Relaxed crystal structures

ThMnOsGe2 (I-4m2), relaxed in r2SCAN:
{"group": "I-4m2", "cell": {"a": 4.118, "c": 10.801}, "sites": [["Th", "2a", 0, 0, 0], ["Mn", "2c", 0, 0.5, 0.25], ["Os", "2d", 0, 0.5, 0.75], ["Ge", "4e", 0, 0, 0.3797]]}

ThMnCoGe2 (I-4m2), relaxed in r2SCAN:
{"group": "I-4m2", "cell": {"a": 4.109, "c": 10.51}, "sites": [["Th", "2a", 0, 0, 0], ["Mn", "2c", 0, 0.5, 0.25], ["Co", "2d", 0, 0.5, 0.75], ["Ge", "4e", 0, 0, 0.3773]]}

ThMnNiGe2 (I-4m2), relaxed in r2SCAN:
{"group": "I-4m2", "cell": {"a": 4.152, "c": 10.308}, "sites": [["Th", "2a", 0, 0, 0], ["Mn", "2c", 0, 0.5, 0.25], ["Ni", "2d", 0, 0.5, 0.75], ["Ge", "4e", 0, 0, 0.3763]]}

ThMnPdGe2 (I-4m2), relaxed in r2SCAN:
{"group": "I-4m2", "cell": {"a": 4.222, "c": 10.628}, "sites": [["Th", "2a", 0, 0, 0], ["Mn", "2c", 0, 0.5, 0.25], ["Pd", "2d", 0, 0.5, 0.75], ["Ge", "4e", 0, 0, 0.3825]]}

ThMnNiGe2 (I-4m2), relaxed in PBE:
{"group": "I-4m2", "cell": {"a": 4.167, "c": 10.232}, "sites": [["Th", "2a", 0, 0, 0], ["Mn", "2c", 0, 0.5, 0.25], ["Ni", "2d", 0, 0.5, 0.75], ["Ge", "4e", 0, 0, 0.3742]]}

ThMnNiGe2 (P42/mmc), relaxed in r2SCAN:
{"group": "P4_2/mmc", "cell": {"a": 4.12, "c": 10.45}, "sites": [["Th", "2c", 0, 0.5, 0], ["Mn", "2e", 0, 0, 0.25], ["Ni", "2f", 0.5, 0.5, 0.25], ["Ge", "4i", 0, 0.5, 0.3763]]}

ThMnCuGe2 (P4/nmm), relaxed in r2SCAN:
{"group": "P4/nmm", "origin": 2, "cell": {"a": 4.141, "c": 10.622}, "sites": [["Th", "2c", 0.25, 0.25, 0.2606], ["Mn", "2a", 0.75, 0.25, 0], ["Cu", "2b", 0.75, 0.25, 0.5], ["Ge", "2c", 0.25, 0.25, 0.8638], ["Ge", "2c", 0.25, 0.25, 0.6215]]}

ThMnCuGe2 (P4/nmm), relaxed in r2SCAN:
{"group": "P4/nmm", "origin": 2, "cell": {"a": 4.185, "c": 10.446}, "sites": [["Th", "2c", 0.25, 0.25, 0.2589], ["Mn", "2a", 0.75, 0.25, 0], ["Ge", "2b", 0.75, 0.25, 0.5], ["Ge", "2c", 0.25, 0.25, 0.8558], ["Cu", "2c", 0.25, 0.25, 0.6251]]}

ThMnCuGe2 (Cmme), relaxed in r2SCAN:
{"group": "Cmme", "cell": {"a": 10.455, "b": 5.903, "c": 5.901}, "sites": [["Th", "4g", 0, 0.25, 0.2496], ["Mn", "4a", 0.25, 0, 0], ["Cu", "4b", 0.25, 0, 0.5], ["Ge", "8n", 0.3772, 0.25, 0.2541]]}
